Relaxed structures from a DFT study of atomic H adsorbed on bare α-quartz SiO2(0001), closed by siloxane bridges

They can include metastable forms and reference structures, such as a clean host or a free molecule. Learned potentials proposed many of the starting structures, and made any amorphous part.

A slab (H15O77Si35, net moment 1 μB), relaxed in r2SCAN+rVV10 with the first 56 atoms held:
127
Lattice="12.8783 0 0 -6.4392 11.153 0 0 0 25" pbc="T T F"
O 4.898 0.035 5
H 0.004 0.703 5.009
O 0.299 1.628 5
H 8.283 2.296 5.009
O 8.578 3.221 5
H 3.683 3.89 5.009
O 3.978 4.815 5
H -0.916 5.483 5.009
O -0.621 6.408 5
H 7.363 7.076 5.009
O 7.658 8.001 5
H 2.764 8.669 5.009
O 3.058 9.595 5
H -1.836 10.263 5.009
H 6.634 0.006 5.192
H 2.035 1.599 5.192
H 10.314 3.192 5.192
H 5.714 4.786 5.192
H 1.115 6.379 5.192
H -3.485 7.972 5.192
H 4.794 9.565 5.192
O 7.541 0.274 5.441
O 2.942 1.867 5.441
O -1.658 3.46 5.441
O 6.621 5.053 5.441
O 2.022 6.647 5.441
O -2.578 8.24 5.441
O 5.701 9.833 5.441
Si 4.106 0.968 6.098
Si -0.493 2.562 6.098
Si 7.786 4.155 6.098
Si 3.187 5.748 6.098
Si -1.413 7.341 6.098
Si 6.866 8.935 6.098
Si 2.267 10.528 6.098
O 9.677 0.513 6.697
O 5.077 2.107 6.697
O 0.478 3.7 6.697
O 8.757 5.293 6.697
O 4.157 6.887 6.697
O -0.442 8.48 6.697
O -5.042 10.073 6.697
O -0.869 1.538 7.291
O 7.41 3.131 7.291
O 2.81 4.724 7.291
O -1.789 6.317 7.291
O 6.49 7.911 7.291
O 1.891 9.504 7.291
O -2.709 11.097 7.291
Si 10.744 0.739 7.89
Si 6.144 2.333 7.89
Si 1.545 3.926 7.89
Si -3.054 5.519 7.89
Si 5.224 7.113 7.89
Si 0.625 8.706 7.89
Si -3.974 10.299 7.89
O 6.544 0.881 8.457
O 1.944 2.473 8.456
O 10.224 4.066 8.457
O 5.624 5.66 8.456
O 1.024 7.253 8.457
O -3.574 8.846 8.456
O 4.705 10.44 8.456
O 10.154 1.574 9.134
O 5.553 3.168 9.133
O 0.955 4.761 9.134
O -3.645 6.354 9.134
O 4.634 7.947 9.134
O 0.035 9.541 9.134
O -4.564 11.134 9.134
Si 1.862 1.481 9.718
Si 10.141 3.074 9.719
Si 5.54 4.668 9.718
Si 0.942 6.261 9.718
Si -3.657 7.855 9.718
Si 4.621 9.448 9.719
Si 0.022 11.041 9.718
O 7.705 0.244 10.689
O 0.549 1.587 10.667
O 3.105 1.837 10.688
O 8.829 3.18 10.668
O -1.494 3.43 10.689
O 4.228 4.774 10.667
O 6.784 5.021 10.688
O -0.37 6.366 10.668
O 2.186 6.618 10.689
O 7.908 7.962 10.666
O -2.414 8.21 10.689
O 3.309 9.554 10.668
O 5.865 9.804 10.689
O -1.29 11.147 10.668
Si 7.831 0.319 12.304
Si 0.507 1.434 12.292
Si 3.232 1.913 12.303
Si 8.786 3.027 12.293
Si -1.367 3.505 12.304
Si 4.186 4.621 12.292
Si 6.911 5.098 12.303
Si -0.412 6.214 12.293
Si 2.312 6.693 12.304
Si 7.866 7.808 12.291
Si -2.288 8.286 12.304
Si 3.267 9.401 12.293
Si 5.991 9.879 12.304
Si -1.333 10.994 12.293
O 8.862 1.476 12.708
O 4.263 3.069 12.706
O -0.337 4.662 12.708
O 7.942 6.256 12.703
O 3.343 7.849 12.707
O -1.257 9.442 12.707
O -5.856 11.035 12.707
O 3.759 0.496 12.854
O 6.377 0.599 12.934
O -0.84 2.089 12.854
O 1.778 2.192 12.933
O 7.44 3.683 12.855
O 10.057 3.785 12.934
O 2.84 5.276 12.854
O 5.457 5.379 12.933
O -1.759 6.869 12.854
O 0.858 6.972 12.934
O 6.519 8.463 12.854
O -3.742 8.565 12.934
O 1.92 10.056 12.854
O 4.537 10.159 12.934
H 9.515 5.763 15.113

A slab (H15O77Si35, net moment 1 μB), relaxed in r2SCAN+rVV10 with the first 56 atoms held:
127
Lattice="12.8783 0 0 -6.4392 11.153 0 0 0 25" pbc="T T F"
O 4.898 0.035 5
H 0.004 0.703 5.009
O 0.299 1.628 5
H 8.283 2.296 5.009
O 8.578 3.221 5
H 3.683 3.89 5.009
O 3.978 4.815 5
H -0.916 5.483 5.009
O -0.621 6.408 5
H 7.363 7.076 5.009
O 7.658 8.001 5
H 2.764 8.669 5.009
O 3.058 9.595 5
H -1.836 10.263 5.009
H 6.634 0.006 5.192
H 2.035 1.599 5.192
H 10.314 3.192 5.192
H 5.714 4.786 5.192
H 1.115 6.379 5.192
H -3.485 7.972 5.192
H 4.794 9.565 5.192
O 7.541 0.274 5.441
O 2.942 1.867 5.441
O -1.658 3.46 5.441
O 6.621 5.053 5.441
O 2.022 6.647 5.441
O -2.578 8.24 5.441
O 5.701 9.833 5.441
Si 4.106 0.968 6.098
Si -0.493 2.562 6.098
Si 7.786 4.155 6.098
Si 3.187 5.748 6.098
Si -1.413 7.341 6.098
Si 6.866 8.935 6.098
Si 2.267 10.528 6.098
O 9.677 0.513 6.697
O 5.077 2.107 6.697
O 0.478 3.7 6.697
O 8.757 5.293 6.697
O 4.157 6.887 6.697
O -0.442 8.48 6.697
O -5.042 10.073 6.697
O -0.869 1.538 7.291
O 7.41 3.131 7.291
O 2.81 4.724 7.291
O -1.789 6.317 7.291
O 6.49 7.911 7.291
O 1.891 9.504 7.291
O -2.709 11.097 7.291
Si 10.744 0.739 7.89
Si 6.144 2.333 7.89
Si 1.545 3.926 7.89
Si -3.054 5.519 7.89
Si 5.224 7.113 7.89
Si 0.625 8.706 7.89
Si -3.974 10.299 7.89
O 6.543 0.88 8.457
O 1.944 2.474 8.457
O 10.225 4.067 8.456
O 5.623 5.66 8.456
O 1.025 7.254 8.457
O -3.575 8.847 8.457
O 4.705 10.44 8.457
O 10.153 1.574 9.134
O 5.554 3.168 9.134
O 0.955 4.761 9.134
O -3.644 6.354 9.134
O 4.634 7.948 9.134
O 0.033 9.541 9.133
O -4.565 11.134 9.134
Si 1.862 1.481 9.719
Si 10.141 3.075 9.718
Si 5.541 4.668 9.718
Si 0.942 6.261 9.719
Si -3.657 7.854 9.719
Si 4.622 9.448 9.719
Si 0.021 11.041 9.718
O 7.704 0.241 10.688
O 0.549 1.586 10.668
O 3.105 1.836 10.689
O 8.829 3.182 10.667
O -1.493 3.429 10.689
O 4.229 4.773 10.668
O 6.785 5.025 10.688
O -0.37 6.366 10.668
O 2.185 6.616 10.689
O 7.909 7.959 10.668
O -2.414 8.21 10.689
O 3.31 9.553 10.669
O 5.865 9.803 10.69
O -1.291 11.147 10.668
Si 7.832 0.318 12.303
Si 0.507 1.433 12.293
Si 3.232 1.912 12.305
Si 8.786 3.027 12.292
Si -1.367 3.505 12.304
Si 4.187 4.62 12.293
Si 6.911 5.099 12.303
Si -0.413 6.213 12.293
Si 2.312 6.692 12.304
Si 7.867 7.806 12.294
Si -2.287 8.285 12.304
Si 3.267 9.4 12.294
Si 5.992 9.878 12.305
Si -1.332 10.994 12.293
O 8.866 1.474 12.702
O 4.263 3.069 12.708
O -0.336 4.662 12.708
O 7.943 6.255 12.708
O 3.343 7.848 12.708
O -1.256 9.442 12.708
O -5.856 11.035 12.708
O 3.76 0.496 12.855
O 6.378 0.599 12.933
O -0.84 2.089 12.855
O 1.778 2.192 12.934
O 7.438 3.681 12.852
O 10.057 3.787 12.933
O 2.84 5.275 12.855
O 5.457 5.378 12.934
O -1.759 6.869 12.855
O 0.858 6.972 12.934
O 6.52 8.462 12.855
O -3.741 8.565 12.934
O 1.92 10.055 12.855
O 4.538 10.158 12.935
H 8.69 2.616 15.442

A slab (H15O77Si35, net moment 1 μB), relaxed in r2SCAN+rVV10 with the first 56 atoms held:
127
Lattice="12.8783 0 0 -6.4392 11.153 0 0 0 25" pbc="T T F"
O 4.9 0.04 5
H 0 0.7 5.01
O 0.3 1.63 5
H 8.28 2.3 5.01
O 8.58 3.22 5
H 3.68 3.89 5.01
O 3.98 4.82 5
H -0.92 5.48 5.01
O -0.62 6.41 5
H 7.36 7.08 5.01
O 7.66 8 5
H 2.76 8.67 5.01
O 3.06 9.6 5
H -1.84 10.26 5.01
H 6.63 0.01 5.19
H 2.04 1.6 5.19
H 10.31 3.19 5.19
H 5.71 4.79 5.19
H 1.12 6.38 5.19
H -3.48 7.97 5.19
H 4.79 9.56 5.19
O 7.54 0.27 5.44
O 2.94 1.87 5.44
O -1.66 3.46 5.44
O 6.62 5.05 5.44
O 2.02 6.65 5.44
O -2.58 8.24 5.44
O 5.7 9.83 5.44
Si 4.11 0.97 6.1
Si -0.49 2.56 6.1
Si 7.79 4.16 6.1
Si 3.19 5.75 6.1
Si -1.41 7.34 6.1
Si 6.87 8.94 6.1
Si 2.27 10.53 6.1
O 9.68 0.51 6.7
O 5.08 2.11 6.7
O 0.48 3.7 6.7
O 8.76 5.29 6.7
O 4.16 6.89 6.7
O -0.44 8.48 6.7
O -5.04 10.07 6.7
O -0.87 1.54 7.29
O 7.41 3.13 7.29
O 2.81 4.72 7.29
O -1.79 6.32 7.29
O 6.49 7.91 7.29
O 1.89 9.5 7.29
O -2.71 11.1 7.29
Si 10.74 0.74 7.89
Si 6.14 2.33 7.89
Si 1.54 3.93 7.89
Si -3.05 5.52 7.89
Si 5.22 7.11 7.89
Si 0.62 8.71 7.89
Si -3.97 10.3 7.89
O 6.541 0.878 8.457
O 1.941 2.479 8.462
O 10.231 4.07 8.46
O 5.618 5.657 8.456
O 1.021 7.259 8.461
O -3.567 8.85 8.458
O 4.703 10.442 8.459
O 10.151 1.577 9.133
O 5.55 3.164 9.135
O 0.95 4.767 9.132
O -3.642 6.356 9.132
O 4.633 7.947 9.135
O 0.029 9.543 9.134
O -4.562 11.136 9.132
Si 1.861 1.483 9.72
Si 10.143 3.076 9.72
Si 5.538 4.665 9.718
Si 0.939 6.265 9.721
Si -3.654 7.856 9.719
Si 4.621 9.447 9.719
Si 0.019 11.042 9.721
O 7.703 0.244 10.69
O 0.549 1.584 10.671
O 3.105 1.836 10.691
O 8.83 3.183 10.668
O -1.492 3.427 10.692
O 4.226 4.772 10.669
O 6.783 5.02 10.686
O -0.372 6.367 10.673
O 2.184 6.617 10.692
O 7.91 7.963 10.666
O -2.412 8.208 10.691
O 3.309 9.553 10.669
O 5.865 9.804 10.689
O -1.292 11.148 10.671
Si 7.831 0.319 12.305
Si 0.507 1.431 12.296
Si 3.231 1.912 12.306
Si 8.787 3.027 12.293
Si -1.367 3.504 12.307
Si 4.187 4.621 12.294
Si 6.911 5.097 12.301
Si -0.413 6.213 12.297
Si 2.311 6.692 12.307
Si 7.867 7.806 12.291
Si -2.287 8.285 12.307
Si 3.267 9.4 12.294
Si 5.991 9.877 12.304
Si -1.333 10.994 12.296
O 8.863 1.476 12.707
O 4.263 3.069 12.71
O -0.337 4.661 12.711
O 7.946 6.253 12.698
O 3.342 7.849 12.709
O -1.257 9.442 12.711
O -5.856 11.033 12.71
O 3.76 0.497 12.858
O 6.378 0.599 12.936
O -0.839 2.087 12.858
O 1.777 2.191 12.937
O 7.439 3.682 12.854
O 10.057 3.784 12.936
O 2.841 5.276 12.857
O 5.459 5.379 12.933
O -1.76 6.87 12.86
O 0.858 6.971 12.938
O 6.518 8.459 12.851
O -3.742 8.566 12.934
O 1.92 10.056 12.855
O 4.538 10.158 12.935
H 7.709 7.392 15.44
